Relaxed structures from a DFT study of a Ga vacancy near the interface of Al2O3 on GaN(0001)

They can include metastable forms and reference structures, such as a clean host or a free molecule. Learned potentials proposed many of the starting structures, and made any amorphous part.

A periodic cell (Al52Ga74H4N75O79, charge +2, net moment 1 μB), relaxed in HSE06:
284
Lattice="11.4785 0 0 -0.4415 11.47 0 -0.3313 -0.3754 23.6772" pbc="T T T"
N 2.473 4.006 0.014
N 0.768 10.096 0.032
N 10.893 4.782 0.11
N 7.777 5.506 0.136
N 0.312 1.685 0.199
N 8.691 2.46 0.167
N 4.673 6.281 0.177
N 1.633 7.069 0.208
N 6.904 8.499 0.233
N 3.885 9.395 0.167
N 6.504 0.191 0.285
N 10 7.837 0.294
N 9.116 10.878 0.304
Ga 4.23 4.503 0.506
Ga 2.136 2.193 0.678
Ga 1.169 5.269 0.737
Ga 2.519 10.635 0.743
Ga 5.11 1.424 0.839
Ga 10.455 3.004 0.777
Ga 7.399 3.767 0.84
Ga 9.533 6.022 0.806
Ga 0.306 8.361 0.829
Ga 10.937 11.323 0.799
Ga 8.275 0.719 0.896
N 5.514 3.304 0.949
Ga 6.434 6.71 0.884
Ga 3.405 7.62 0.861
Ga 8.639 9.066 0.914
Ga 5.632 9.823 0.853
N 2.151 2.218 2.66
N 10.554 2.964 2.728
N 1.215 5.28 2.691
N 3.321 7.679 2.708
N 2.516 10.669 2.7
N 10.943 11.355 2.74
N 8.301 0.67 2.817
N 5.195 1.321 2.796
N 7.564 3.718 2.797
N 9.599 6.032 2.758
N 0.302 8.334 2.759
N 8.661 9.044 2.837
N 5.644 9.825 2.782
N 6.357 6.662 3.014
Ga 5.842 3.069 3.238
Ga 3.84 9.347 3.345
Ga 6.546 0.104 3.443
Ga 3.43 0.913 3.407
Ga 0.352 1.649 3.367
Ga 8.827 2.425 3.442
Ga 10.909 4.764 3.387
Ga 1.696 7.084 3.357
Ga 10.049 7.813 3.413
Ga 0.803 10.093 3.392
Ga 9.177 10.841 3.419
Ga 2.22 3.912 3.464
Ga 7.902 5.469 3.467
Ga 6.895 8.554 3.49
N 5.271 5.973 3.652
N 5.01 6.255 5.029
N 5.694 3.207 5.199
N 3.449 0.931 5.337
N 0.401 1.693 5.314
N 2.593 3.995 5.296
N 11.004 4.74 5.332
N 1.715 7.032 5.31
N 3.916 9.374 5.305
N 0.823 10.1 5.336
N 6.573 0.167 5.367
N 8.805 2.444 5.372
N 7.944 5.502 5.376
N 10.108 7.801 5.356
N 7.022 8.61 5.402
N 9.235 10.874 5.357
Ga 4.409 4.496 5.827
Ga 3.496 7.576 5.818
Ga 5.226 1.438 5.939
Ga -0.041 -0.094 6.003
Ga 8.342 0.659 6.004
Ga 2.146 2.181 6.009
Ga 10.566 2.959 6.006
Ga 7.461 3.717 5.954
Ga 1.266 5.288 6.004
Ga 9.695 6.023 6.006
Ga 6.667 6.814 5.975
Ga 0.396 8.321 5.986
Ga 8.808 9.097 6.008
Ga 5.667 9.868 6.001
Ga 2.576 10.612 5.986
N 4.367 4.525 7.773
N 3.497 7.549 7.793
N -0.029 -0.095 7.95
N 8.339 0.661 7.939
N 5.216 1.456 7.879
N 2.141 2.205 7.939
N 10.569 2.952 7.949
N 7.454 3.731 7.89
N 1.266 5.257 7.945
N 9.665 6.017 7.936
N 6.591 6.81 7.888
N 0.401 8.309 7.932
N 8.818 9.088 7.944
N 5.673 9.88 7.928
N 2.574 10.619 7.922
Ga 8.781 2.448 8.544
Ga 5.672 3.239 8.481
Ga 2.63 3.987 8.52
Ga 4.816 6.298 8.462
Ga 1.742 7.057 8.543
Ga 7.026 8.62 8.526
Ga 3.904 9.342 8.517
Ga 6.55 0.207 8.564
Ga 3.469 0.923 8.579
Ga 0.391 1.665 8.642
Ga 10.957 4.743 8.596
Ga 7.893 5.518 8.556
Ga 10.122 7.788 8.599
Ga 0.832 10.08 8.619
Ga 9.243 10.878 8.6
N 5.661 3.261 10.4
N 4.817 6.321 10.376
N 7.028 8.666 10.448
N 6.518 0.253 10.506
N 3.432 0.923 10.525
N 8.776 2.461 10.471
N 2.643 3.983 10.476
N 7.851 5.534 10.508
N 1.741 7.031 10.526
N 10.111 7.757 10.541
N 3.883 9.364 10.454
N 9.255 10.889 10.537
N 0.381 1.636 10.622
N 10.919 4.745 10.555
N 0.833 10.02 10.575
Ga 7.423 3.721 11.033
Ga 1.268 5.223 10.994
Ga 5.66 9.919 11.044
Ga 10.51 2.93 11.137
Ga 4.414 4.563 11.05
Ga 6.545 6.868 11.057
Ga 3.527 7.582 11.071
Ga 8.811 9.111 11.096
Ga 8.315 0.678 11.169
Ga 5.176 1.529 11.152
Ga 2.161 2.218 11.184
Ga 0.382 8.236 11.245
Ga 2.571 10.608 11.194
Ga 9.572 6.025 11.262
Ga -0.473 11.272 11.304
H 8.359 0.658 12.709
O 1.126 5.048 12.827
O 6.601 7.381 12.821
O 4.796 1.967 12.913
O 7.335 3.372 12.854
O 4.808 4.798 12.885
O 3.901 7.496 12.871
O 9.095 8.967 12.925
O 5.341 9.981 12.855
O 1.849 2.473 13.015
O 10.417 3.014 13.069
O 9.062 6.15 13.112
O 0.255 7.864 13.149
O -0.227 10.72 13.103
O 2.569 10.827 13.078
Al 5.617 3.325 13.705
Al 8.152 7.677 13.651
Al 0.531 3.604 13.764
Al 5.309 8.374 13.786
Al 8.746 2.905 13.858
Al 4.049 6.061 13.904
Al 0.86 6.395 13.929
Al 4.175 10.87 13.909
Al 10.586 9.211 14.066
Al 1.14 11.135 14.318
Al 2.851 2.402 14.489
O 8.654 1.345 14.744
O -0.271 5.254 14.823
O 2.449 6.207 14.754
O 6.973 8.63 14.832
O 4.105 3.633 14.941
Al 9.365 5.752 14.873
O 5.534 0.469 14.968
O 4.262 9.416 14.958
O 5.093 6.861 15.053
O 9.67 7.634 15.096
O 3.04 0.744 15.185
O 0.417 0.776 15.21
O 6.643 2.99 15.2
O 8.982 4.037 15.15
O 0.708 9.617 15.243
O 9.447 10.261 15.218
O 1.359 3.142 15.328
Al 10.14 0.517 15.371
Al 7.015 1.187 15.555
O 7.564 5.981 15.61
Al 7.961 9.65 15.915
Al 6.509 7.336 16.101
Al 7.471 4.257 16.211
Al 4.496 0.831 16.437
Al 2.428 6.519 16.49
O 7.243 11.099 16.531
Al 0.596 2.021 16.602
Al -0.144 5.122 16.625
Al 4.074 9.172 16.644
Al 4.318 3.979 16.661
O 10.302 1.526 16.819
O 0.74 6.587 16.849
O 2.602 8.231 16.864
Al 0.952 9.052 16.89
O 9.738 5.841 16.983
Al 9.61 7.626 16.99
O 7.965 8.288 17.065
O 6.12 1.438 17.171
O 3.772 2.371 17.174
O 5.897 4.613 17.232
O 5.333 8.078 17.342
O 3.182 5.199 17.412
O 3.955 10.77 17.446
O 0.078 3.628 17.516
O 10.739 8.912 17.462
O 8.453 3.849 17.754
Al 7.098 0.34 18.037
Al 9.455 2.45 18.023
O 1.489 1.404 18.119
O 1.523 9.858 18.486
Al 9.024 5.387 18.691
O 8.426 1.176 18.756
Al 3.067 2.25 18.758
Al 5.874 4.742 19.008
O 9.655 7.232 19.032
Al 5.053 7.724 19.053
Al 10.219 9.304 19.137
Al 1.48 -0.04 19.23
Al 2.905 5.327 19.335
Al 4.045 10.671 19.339
O 5.867 10.807 19.253
O -0.682 11.038 19.34
O 4.805 3.36 19.449
Al 0.239 3.491 19.376
O 2.105 3.648 19.421
O 4.628 6.049 19.39
O 3.717 8.831 19.435
O 8.636 10.137 19.42
O 10.495 2.213 19.473
O 10.634 4.96 19.492
O 1.624 6.638 19.45
O 3.363 0.657 19.6
Al 9.795 0.511 19.7
O 7.462 5.215 19.698
Al 1.909 8.448 19.651
Al -0.247 6.679 19.837
Al 7.058 9.71 19.917
O 6.46 8.113 19.969
O 0.077 8.514 20.101
O 1.576 -0.249 21.15
Al 5.179 2.987 21.123
O 0.472 3.616 21.305
O 3.018 5.159 21.267
O 3.955 10.646 21.305
O 9.22 0.65 21.434
O 6.581 2.101 21.516
O 2.012 8.666 21.464
O 3.519 2.357 21.6
O 8.857 3.851 21.613
O 5.712 4.708 21.612
O 10.724 6.319 21.57
Al 3.185 0.486 21.675
Al 2.199 3.652 21.748
Al 7.511 5.118 21.665
O 7.183 9.746 21.696
O 7.954 6.89 21.765
O 4.796 7.646 21.763
O 9.979 9.267 21.755
Al 0.45 9.603 21.765
Al 10.53 4.518 21.891
Al 6.585 8.055 21.936
Al 8.244 2.136 21.967
Al 4.43 5.921 21.97
Al 3.635 9.029 21.996
Al 9.573 7.529 22.146
Al 8.716 10.478 22.159
H 6.181 -0.19 22.943
H -0.039 1.287 22.857
H 1.294 6.737 22.869
N 3.093 0.543 23.659

A periodic cell (Al52Ga74H4N75O79, charge +1), relaxed in HSE06:
284
Lattice="11.4785 0 0 -0.4415 11.47 0 -0.3313 -0.3754 23.6772" pbc="T T T"
N 2.513 4 0.048
N 7.864 5.49 0.032
N 0.794 10.084 0.039
N 8.74 2.454 0.11
N 10.95 4.782 0.117
N 6.962 8.559 0.141
N 6.54 0.171 0.234
N 0.333 1.684 0.19
N 4.749 6.259 0.172
N 1.677 7.057 0.237
N 3.907 9.368 0.171
N 10.041 7.829 0.292
N 9.154 10.888 0.277
Ga 5.159 1.479 0.661
Ga 2.153 2.193 0.684
Ga 7.356 3.733 0.656
Ga 4.303 4.453 0.676
Ga 6.557 6.747 0.714
Ga 2.544 10.627 0.73
Ga 8.302 0.729 0.844
Ga 10.474 3.007 0.761
Ga 1.221 5.237 0.78
Ga 9.577 6 0.791
Ga 3.48 7.572 0.761
Ga 0.339 8.355 0.825
Ga 5.667 9.828 0.812
Ga 10.965 11.334 0.79
Ga 8.684 9.086 0.874
N 4.241 4.242 2.615
N 5.187 1.436 2.661
N 2.101 2.197 2.665
N 10.503 2.971 2.718
N 7.404 3.725 2.671
N 1.22 5.262 2.734
N 9.62 6.014 2.749
N 6.757 6.858 2.655
N 3.261 7.733 2.679
N 2.536 10.636 2.704
N 10.954 11.372 2.736
N 8.292 0.692 2.775
N 0.343 8.334 2.766
N 8.726 9.101 2.803
N 5.648 9.865 2.758
Ga 3.429 0.949 3.341
Ga 6.518 0.193 3.37
Ga 0.345 1.69 3.358
Ga 8.737 2.477 3.371
Ga 5.685 3.188 3.351
Ga 2.49 3.966 3.379
Ga 10.937 4.741 3.388
Ga 7.872 5.458 3.382
Ga 1.619 7.023 3.418
Ga 10.047 7.805 3.391
Ga 6.961 8.626 3.43
Ga 3.884 9.418 3.395
Ga 0.794 10.115 3.402
Ga 9.186 10.892 3.399
N 6.521 0.182 5.317
N 3.424 0.944 5.301
N 0.346 1.694 5.315
N 8.741 2.473 5.327
N 5.651 3.221 5.295
N 2.531 3.984 5.32
N 10.947 4.748 5.34
N 7.856 5.512 5.318
N 1.654 7.041 5.348
N 10.058 7.809 5.34
N 3.869 9.372 5.33
N 0.784 10.107 5.345
N 9.187 10.886 5.345
N 6.969 8.6 5.355
N 4.76 6.298 5.558
Ga 4.302 4.45 5.934
Ga 11.391 -0.081 5.999
Ga 8.292 0.684 5.97
Ga 5.187 1.44 5.957
Ga 2.096 2.195 5.984
Ga 10.51 2.962 5.987
Ga 7.412 3.735 5.97
Ga 1.22 5.26 6.009
Ga 9.623 6.024 5.977
Ga 6.588 6.814 5.971
Ga 3.389 7.613 5.973
Ga 0.333 8.33 5.998
Ga 8.756 9.103 5.986
Ga 5.636 9.879 5.981
Ga 2.536 10.644 5.985
N 8.295 0.672 7.918
N 5.176 1.453 7.897
N 2.096 2.203 7.937
N 10.521 2.954 7.942
N 7.416 3.742 7.908
N 4.312 4.509 7.873
N 9.611 6.023 7.92
N 6.551 6.82 7.907
N 3.421 7.584 7.913
N 0.346 8.316 7.944
N 8.767 9.095 7.928
N 5.633 9.886 7.916
N 2.533 10.634 7.926
N -0.073 -0.092 7.95
N 1.218 5.263 7.967
Ga 8.741 2.454 8.549
Ga 5.639 3.234 8.515
Ga 4.77 6.304 8.494
Ga 6.983 8.627 8.532
Ga 6.515 0.209 8.566
Ga 3.423 0.936 8.593
Ga 0.349 1.671 8.639
Ga 2.567 3.979 8.556
Ga 10.905 4.748 8.592
Ga 7.85 5.527 8.573
Ga 1.67 7.059 8.592
Ga 10.066 7.791 8.596
Ga 3.863 9.376 8.555
Ga 0.79 10.087 8.623
Ga 9.197 10.884 8.588
N 5.632 3.26 10.433
N 4.785 6.324 10.411
N 6.489 0.255 10.508
N 3.399 0.931 10.541
N 8.743 2.461 10.479
N 2.601 3.981 10.509
N 7.816 5.537 10.526
N 10.071 7.757 10.544
N 6.992 8.673 10.455
N 3.854 9.382 10.486
N 9.22 10.89 10.53
N 0.346 1.64 10.629
N 10.877 4.748 10.559
N 1.699 7.033 10.566
N 0.804 10.022 10.582
Ga 1.224 5.22 11.015
Ga 7.393 3.722 11.057
Ga 4.379 4.561 11.078
Ga 6.514 6.875 11.078
Ga 3.493 7.591 11.09
Ga 8.777 9.115 11.101
Ga 5.634 9.929 11.07
Ga 8.284 0.678 11.176
Ga 5.147 1.527 11.173
Ga 2.124 2.218 11.211
Ga 10.476 2.933 11.152
Ga 2.539 10.618 11.217
Ga 9.537 6.026 11.282
Ga 0.34 8.241 11.264
Ga -0.507 11.275 11.305
H 8.324 0.639 12.715
O 1.097 5.036 12.842
O 6.595 7.396 12.836
O 4.791 1.947 12.939
O 7.316 3.371 12.875
O 4.769 4.782 12.919
O 3.894 7.511 12.886
O 9.085 8.968 12.926
O 5.334 10 12.88
O 1.837 2.464 13.044
O 10.395 3.01 13.083
O 9.038 6.141 13.136
O -0.24 10.715 13.098
O 2.559 10.84 13.097
O 0.23 7.856 13.166
Al 5.601 3.31 13.747
Al 8.151 7.68 13.67
Al 0.51 3.596 13.794
Al 5.304 8.388 13.809
Al 8.723 2.907 13.89
Al 4.038 6.078 13.918
Al 0.84 6.383 13.947
Al 4.166 10.894 13.943
Al 10.577 9.212 14.075
Al 1.134 11.139 14.318
Al 2.841 2.401 14.527
O 8.657 1.335 14.753
O -0.287 5.238 14.831
O 2.437 6.202 14.758
Al 9.341 5.742 14.916
O 6.973 8.628 14.853
O 5.533 0.476 15.007
O 4.12 3.592 14.999
O 4.258 9.423 14.974
O 5.09 6.869 15.06
O 9.641 7.629 15.105
O 3.045 0.748 15.22
O 0.424 0.782 15.192
O 6.655 2.981 15.223
O 8.971 4.028 15.18
O 0.71 9.621 15.236
O 9.45 10.255 15.219
Al 10.15 0.511 15.374
O 1.357 3.146 15.356
Al 7.024 1.176 15.584
O 7.532 5.951 15.666
Al 7.969 9.646 15.936
Al 6.506 7.331 16.124
Al 7.461 4.229 16.284
Al 4.501 0.843 16.494
Al 2.43 6.497 16.504
O 7.256 11.097 16.548
Al 0.629 1.989 16.64
Al -0.151 5.083 16.632
Al 4.34 3.958 16.725
Al 4.075 9.162 16.66
O 10.331 1.471 16.836
O 2.597 8.218 16.849
O 0.75 6.526 16.877
Al 0.973 9.075 16.886
O 9.736 5.829 16.965
Al 9.612 7.612 17.021
O 7.969 8.285 17.084
O 6.147 1.438 17.198
O 3.812 2.366 17.282
O 5.915 4.523 17.364
O 3.224 5.213 17.419
O 5.328 8.057 17.353
O 10.763 8.898 17.439
O 0.021 3.58 17.513
O 3.977 10.755 17.46
O 8.5 3.826 17.772
Al 9.538 2.455 18.027
Al 7.14 0.361 18.065
O 1.509 1.414 18.14
O 1.547 9.849 18.472
Al 9.059 5.361 18.695
O 8.488 1.175 18.751
Al 3.276 2.315 18.96
O 9.691 7.216 19.006
Al 5.066 7.683 19.064
Al 10.274 9.312 19.113
Al 1.53 -0.024 19.204
Al 5.886 4.638 19.183
O 5.904 10.793 19.245
O -0.633 11.028 19.307
Al 0.301 3.469 19.377
O 2.132 3.679 19.381
Al 2.922 5.325 19.368
O 4.644 6.016 19.431
O 3.741 8.815 19.44
O 8.687 10.122 19.377
Al 4.088 10.655 19.352
O 10.546 2.204 19.494
O 10.696 4.959 19.464
O 1.663 6.645 19.456
O 3.387 0.6 19.6
Al 1.933 8.448 19.648
Al 9.857 0.504 19.677
O 4.801 3.278 19.668
O 7.526 5.203 19.704
Al -0.207 6.668 19.817
O 6.487 8.104 19.945
Al 7.111 9.693 19.865
O 0.105 8.505 20.085
O 1.577 -0.285 21.138
O 6.734 2.093 21.34
O 0.52 3.613 21.306
O 3.037 5.144 21.305
O 3.978 10.629 21.321
O 9.321 0.633 21.413
O 3.406 2.281 21.548
Al 5.238 2.937 21.529
O 5.802 4.77 21.541
O 2.033 8.648 21.47
O 8.955 3.856 21.583
Al 7.599 5.126 21.632
O 10.779 6.319 21.562
O 7.238 9.76 21.636
Al 3.161 0.455 21.664
O 8.014 6.917 21.728
Al 2.225 3.637 21.823
O 4.827 7.64 21.754
O 10.027 9.26 21.753
Al 0.472 9.589 21.76
Al 8.345 2.133 21.894
Al 10.599 4.519 21.9
Al 6.63 8.072 21.875
Al 4.478 5.895 21.956
Al 3.661 9.009 21.985
Al 9.623 7.524 22.139
Al 8.764 10.477 22.131
H -0.025 1.289 22.848
H 6.247 -0.235 22.891
H 1.321 6.704 22.896
N 5.267 2.854 23.635
N 3.092 0.512 23.65

A periodic cell (Al52Ga74H4N75O79, charge +1, net moment 4 μB), relaxed in HSE06:
284
Lattice="11.4785 0 0 -0.4415 11.47 0 -0.3313 -0.3754 23.6772" pbc="T T T"
N 2.513 3.999 0.045
N 7.865 5.489 0.03
N 0.794 10.084 0.039
N 8.74 2.454 0.109
N 10.951 4.781 0.116
N 6.962 8.559 0.14
N 6.54 0.169 0.233
N 0.333 1.683 0.189
N 4.749 6.258 0.175
N 1.677 7.056 0.236
N 3.907 9.368 0.17
N 10.04 7.829 0.291
N 9.155 10.888 0.277
Ga 5.16 1.478 0.66
Ga 2.153 2.193 0.683
Ga 7.356 3.732 0.655
Ga 4.303 4.449 0.673
Ga 6.56 6.746 0.712
Ga 2.544 10.627 0.73
Ga 8.302 0.728 0.843
Ga 10.475 3.006 0.76
Ga 1.222 5.237 0.778
Ga 9.577 6 0.79
Ga 3.479 7.572 0.761
Ga 0.338 8.354 0.825
Ga 5.667 9.827 0.812
Ga 10.965 11.334 0.79
Ga 8.684 9.085 0.873
N 4.241 4.232 2.61
N 6.768 6.859 2.65
N 5.188 1.434 2.66
N 2.1 2.197 2.664
N 10.503 2.97 2.717
N 7.404 3.724 2.67
N 1.221 5.263 2.733
N 9.622 6.013 2.749
N 3.254 7.739 2.678
N 2.534 10.637 2.703
N 10.954 11.372 2.735
N 8.291 0.692 2.774
N 0.341 8.335 2.766
N 8.725 9.101 2.802
N 5.647 9.863 2.758
Ga 3.429 0.95 3.34
Ga 5.686 3.185 3.35
Ga 6.518 0.191 3.369
Ga 0.345 1.69 3.358
Ga 8.737 2.476 3.371
Ga 2.49 3.966 3.378
Ga 10.938 4.74 3.387
Ga 7.875 5.457 3.381
Ga 1.616 7.024 3.418
Ga 10.046 7.805 3.39
Ga 6.96 8.625 3.429
Ga 3.882 9.42 3.396
Ga 0.793 10.115 3.401
Ga 9.185 10.892 3.399
N 6.52 0.182 5.317
N 3.423 0.944 5.3
N 0.345 1.693 5.315
N 8.74 2.472 5.326
N 5.65 3.221 5.294
N 2.53 3.984 5.32
N 10.946 4.748 5.339
N 7.855 5.512 5.317
N 1.653 7.042 5.348
N 10.057 7.809 5.339
N 3.868 9.372 5.33
N 0.784 10.107 5.345
N 9.186 10.885 5.345
N 6.968 8.6 5.354
N 4.758 6.299 5.566
Ga 4.302 4.45 5.934
Ga 11.39 -0.081 5.999
Ga 8.291 0.684 5.97
Ga 5.187 1.44 5.956
Ga 2.096 2.195 5.983
Ga 10.509 2.962 5.986
Ga 7.412 3.735 5.969
Ga 1.22 5.26 6.009
Ga 9.623 6.024 5.976
Ga 6.587 6.814 5.971
Ga 3.387 7.614 5.975
Ga 0.332 8.33 5.997
Ga 8.755 9.102 5.985
Ga 5.635 9.878 5.981
Ga 2.535 10.644 5.984
N -0.074 -0.092 7.95
N 8.294 0.672 7.917
N 5.175 1.453 7.896
N 2.095 2.203 7.936
N 10.52 2.954 7.941
N 7.415 3.742 7.907
N 4.312 4.509 7.873
N 9.61 6.022 7.92
N 6.551 6.82 7.907
N 3.419 7.585 7.915
N 0.345 8.316 7.944
N 8.766 9.095 7.928
N 5.632 9.886 7.916
N 2.531 10.634 7.926
N 1.217 5.263 7.967
Ga 8.741 2.454 8.548
Ga 5.638 3.233 8.515
Ga 4.769 6.305 8.493
Ga 6.982 8.627 8.531
Ga 6.514 0.209 8.566
Ga 3.422 0.936 8.592
Ga 0.348 1.671 8.638
Ga 2.567 3.979 8.555
Ga 10.904 4.748 8.591
Ga 7.85 5.527 8.573
Ga 1.669 7.059 8.592
Ga 10.065 7.791 8.596
Ga 3.862 9.376 8.555
Ga 0.789 10.087 8.623
Ga 9.196 10.884 8.587
N 5.632 3.26 10.433
N 4.784 6.324 10.411
N 6.488 0.256 10.507
N 3.398 0.93 10.54
N 8.743 2.461 10.478
N 2.601 3.981 10.508
N 7.816 5.537 10.525
N 10.07 7.757 10.543
N 6.991 8.674 10.455
N 3.853 9.382 10.486
N 9.22 10.89 10.529
N 0.345 1.64 10.627
N 10.877 4.748 10.558
N 1.698 7.033 10.566
N 0.803 10.021 10.582
Ga 1.224 5.22 11.014
Ga 7.393 3.722 11.057
Ga 4.379 4.562 11.077
Ga 6.514 6.875 11.077
Ga 3.493 7.592 11.089
Ga 8.776 9.115 11.101
Ga 5.633 9.929 11.07
Ga 8.283 0.678 11.176
Ga 5.146 1.527 11.173
Ga 2.123 2.218 11.207
Ga 10.476 2.933 11.151
Ga 2.538 10.618 11.216
Ga 9.536 6.025 11.282
Ga 0.339 8.241 11.263
Ga -0.508 11.274 11.305
H 8.324 0.639 12.714
O 1.096 5.036 12.841
O 6.595 7.396 12.836
O 4.787 1.948 12.94
O 7.315 3.37 12.874
O 4.77 4.782 12.918
O 3.895 7.513 12.885
O 9.084 8.968 12.926
O 5.333 10.003 12.88
O 1.837 2.463 13.041
O 10.395 3.01 13.083
O 9.039 6.141 13.136
O -0.24 10.715 13.099
O 2.558 10.838 13.096
O 0.23 7.855 13.165
Al 5.601 3.31 13.747
Al 8.151 7.68 13.669
Al 0.512 3.594 13.792
Al 5.305 8.391 13.808
Al 8.723 2.907 13.889
Al 4.04 6.079 13.915
Al 0.841 6.383 13.946
Al 4.165 10.896 13.943
Al 10.577 9.211 14.075
Al 1.134 11.136 14.319
Al 2.845 2.398 14.52
O 8.659 1.336 14.752
O -0.285 5.239 14.832
O 2.439 6.202 14.755
Al 9.342 5.743 14.915
O 6.973 8.629 14.852
O 5.535 0.477 15.006
O 4.121 3.59 14.997
O 4.259 9.425 14.974
O 5.09 6.87 15.06
O 9.64 7.629 15.105
O 3.05 0.745 15.216
O 0.428 0.779 15.195
O 6.657 2.981 15.221
O 8.97 4.03 15.179
O 0.71 9.616 15.235
O 9.45 10.257 15.219
Al 10.152 0.513 15.374
O 1.362 3.143 15.351
Al 7.025 1.177 15.583
O 7.532 5.953 15.667
Al 7.97 9.646 15.935
Al 6.506 7.332 16.123
Al 7.46 4.23 16.282
Al 4.503 0.844 16.493
Al 2.434 6.499 16.5
O 7.257 11.098 16.547
Al 0.632 1.993 16.639
Al -0.146 5.091 16.633
Al 4.338 3.958 16.724
Al 4.078 9.164 16.66
O 10.332 1.483 16.831
O 2.603 8.219 16.848
O 0.751 6.542 16.866
Al 0.972 9.063 16.884
O 9.738 5.831 16.965
Al 9.61 7.613 17.02
O 7.968 8.287 17.084
O 6.148 1.439 17.198
O 3.812 2.366 17.282
O 5.914 4.523 17.363
O 3.22 5.213 17.417
O 5.33 8.059 17.353
O 10.761 8.899 17.438
O 0.037 3.589 17.511
O 3.98 10.757 17.461
O 8.5 3.828 17.77
Al 9.532 2.455 18.027
Al 7.139 0.36 18.064
O 1.51 1.414 18.139
O 1.546 9.845 18.469
O 8.488 1.173 18.75
Al 9.059 5.362 18.695
Al 3.278 2.314 18.961
O 9.689 7.217 19.006
Al 5.066 7.683 19.063
Al 10.275 9.313 19.113
Al 1.531 -0.026 19.201
Al 5.885 4.637 19.182
O 5.905 10.792 19.245
O -0.632 11.029 19.305
Al 0.302 3.47 19.374
O 2.135 3.679 19.384
Al 2.922 5.326 19.368
O 4.644 6.015 19.428
O 3.742 8.815 19.44
O 8.688 10.122 19.378
Al 4.089 10.654 19.352
O 10.546 2.206 19.489
O 10.696 4.96 19.462
O 1.661 6.644 19.453
O 3.387 0.598 19.599
Al 1.933 8.447 19.647
Al 9.859 0.505 19.677
O 4.803 3.276 19.668
O 7.526 5.203 19.703
Al -0.208 6.669 19.818
O 6.486 8.104 19.945
Al 7.112 9.692 19.865
O 0.104 8.505 20.085
O 1.578 -0.287 21.136
O 6.735 2.092 21.338
O 0.52 3.613 21.304
O 3.037 5.145 21.305
O 3.978 10.628 21.321
O 9.323 0.633 21.412
O 3.406 2.28 21.546
Al 5.239 2.936 21.529
O 5.801 4.77 21.542
O 2.033 8.647 21.469
O 8.956 3.855 21.581
Al 7.599 5.125 21.631
O 10.778 6.319 21.562
O 7.239 9.761 21.636
Al 3.161 0.454 21.663
O 8.014 6.917 21.727
Al 2.226 3.636 21.82
O 4.827 7.638 21.754
O 10.027 9.259 21.753
Al 0.472 9.589 21.76
Al 8.346 2.133 21.894
Al 10.6 4.518 21.9
Al 6.63 8.072 21.875
Al 4.478 5.894 21.959
Al 3.661 9.008 21.985
Al 9.622 7.524 22.139
Al 8.765 10.477 22.13
H -0.025 1.288 22.848
H 6.247 -0.238 22.891
H 1.32 6.704 22.895
N 3.091 0.511 23.649
N 5.268 2.852 23.633
